Relaxed surfaces of TeAgLi (F-43m)

Miller indices refer to the conventional cell with roughly a = 6.5 Å. A slab's termination, or an adsorbate's site, needn't be the most stable one. Unless it was free, the lattice is the bulk crystal's, which may come from another functional.

A (111) slab (4 Ag, 4 Li and 4 Te atoms), relaxed in r2SCAN+rVV10 with the first 6 atoms held:
12
Lattice="4.6388 0 0 -2.3194 4.0173 0 0 0 27.6565" pbc="T T F"
Ag 0 0 10.988
Te 0 2.678 11.934
Li 2.319 1.339 12.881
Ag 0 2.678 14.775
Te 2.319 1.339 15.722
Li 0 0 16.669
Te 0 0 8.063
Ag 2.319 1.339 8.632
Li 0 2.678 9.176
Ag 2.319 1.339 18.523
Te 0 0 19.574
Li 0 2.678 20

A (110) slab (7 Ag, 7 Li and 7 Te atoms), relaxed in r2SCAN+rVV10:
21
Lattice="4.6388 0 0 0 6.5603 0 0 0 28.3165" pbc="T T F"
Te 0 6.559 6.992
Li 2.319 5.002 7.326
Ag 2.319 1.2 7.861
Ag 0 5.09 9.372
Li 0 1.668 9.482
Te 2.319 3.354 9.552
Te 0 0.01 11.824
Ag 2.319 1.654 11.839
Li 2.319 4.955 11.883
Li 0 1.649 14.158
Te 2.319 3.289 14.158
Ag 0 4.947 14.158
Li 2.319 4.955 16.433
Te 0 0.01 16.493
Ag 2.319 1.654 16.477
Li 0 1.668 18.834
Te 2.319 3.354 18.764
Ag 0 5.09 18.945
Ag 2.319 1.2 20.455
Li 2.319 5.002 20.99
Te 0 6.559 21.325

A (331) slab (10 Ag, 10 Li and 10 Te atoms), relaxed in r2SCAN+rVV10 with the first 12 atoms held:
30
Lattice="4.6388 0 0 2.3194 10.1101 0 0 0 28.6978" pbc="T T F"
Ag 2.319 2.661 11.715
Te 4.639 1.064 12.091
Li 4.639 9.578 12.468
Ag 4.639 6.385 13.22
Te 2.319 4.789 13.596
Li 4.639 3.193 13.973
Ag 0 0 14.725
Te 4.639 8.514 15.101
Li 2.319 6.917 15.478
Ag 2.319 3.725 16.23
Te 4.639 2.128 16.606
Li 2.319 0.532 16.983
Te 2.32 9.937 7.38
Ag 2.32 1.172 8.004
Li 4.639 8.486 8.019
Te 2.321 3.714 8.996
Li 4.64 1.994 9.418
Ag 4.64 4.89 9.76
Ag 2.32 9.168 10.058
Te 4.64 7.496 10.605
Li 2.32 5.952 11.05
Ag 4.638 7.492 17.73
Te 2.319 5.876 18.1
Li 4.638 4.22 18.555
Ag 4.638 1.221 19.311
Li 2.319 8.183 19.649
Te 4.638 9.582 19.648
Ag 2.319 4.214 20.268
Li 2.318 1.621 21.303
Te 4.638 3.19 21.325

A (211) slab (20 Ag, 20 Li and 20 Te atoms), relaxed in r2SCAN+rVV10 with the first 18 atoms held:
60
Lattice="9.2776 0 0 0 11.3627 0 0 0 27.7911" pbc="T T F"
Ag 0 4.734 12.556
Ag 4.639 4.734 12.556
Te 0 7.575 12.556
Te 4.639 7.575 12.556
Li 0 10.416 12.556
Li 4.639 10.416 12.556
Ag 2.319 0.947 13.896
Ag 6.958 0.947 13.896
Te 2.319 3.788 13.896
Te 6.958 3.788 13.896
Li 2.319 6.628 13.896
Li 6.958 6.628 13.896
Te 0 0 15.235
Te 4.639 0 15.235
Li 0 2.841 15.235
Li 4.639 2.841 15.235
Ag 0 8.522 15.235
Ag 4.639 8.522 15.235
Te 0 0.074 7.062
Li 0 2.644 7.446
Ag 0 8.789 7.829
Te 2.436 7.68 8.301
Te 6.842 7.68 8.301
Li 2.113 10.456 8.555
Li 7.164 10.456 8.555
Ag 2.317 5.274 9.57
Ag 6.96 5.274 9.57
Ag 0 0.853 9.748
Li 0 6.846 9.721
Te 4.639 3.824 9.814
Li 4.639 6.954 9.796
Te 0 3.799 9.866
Ag 4.639 1.254 10.674
Ag 2.311 8.318 11.026
Ag 6.967 8.318 11.026
Te 2.297 11.3 11.216
Te 6.98 11.3 11.216
Li 2.281 2.815 11.271
Li 6.996 2.815 11.271
Ag 2.403 4.606 16.596
Ag 6.875 4.606 16.596
Te 2.361 7.52 16.592
Te 6.917 7.52 16.592
Li 2.363 10.45 16.696
Li 6.915 10.45 16.696
Li 0 6.24 16.909
Li 4.639 6.419 17.772
Ag 4.639 0.743 17.974
Te 0 3.695 17.967
Te 4.639 3.689 18.04
Ag 0 0.24 18.071
Li 2.3 2.423 18.832
Li 6.978 2.423 18.832
Ag 1.464 8.454 19.055
Ag 7.814 8.454 19.055
Te 2.395 11.153 19.391
Te 6.883 11.153 19.391
Ag 0 5.838 19.566
Li 0 10.467 20.68
Te 0 7.787 21.3
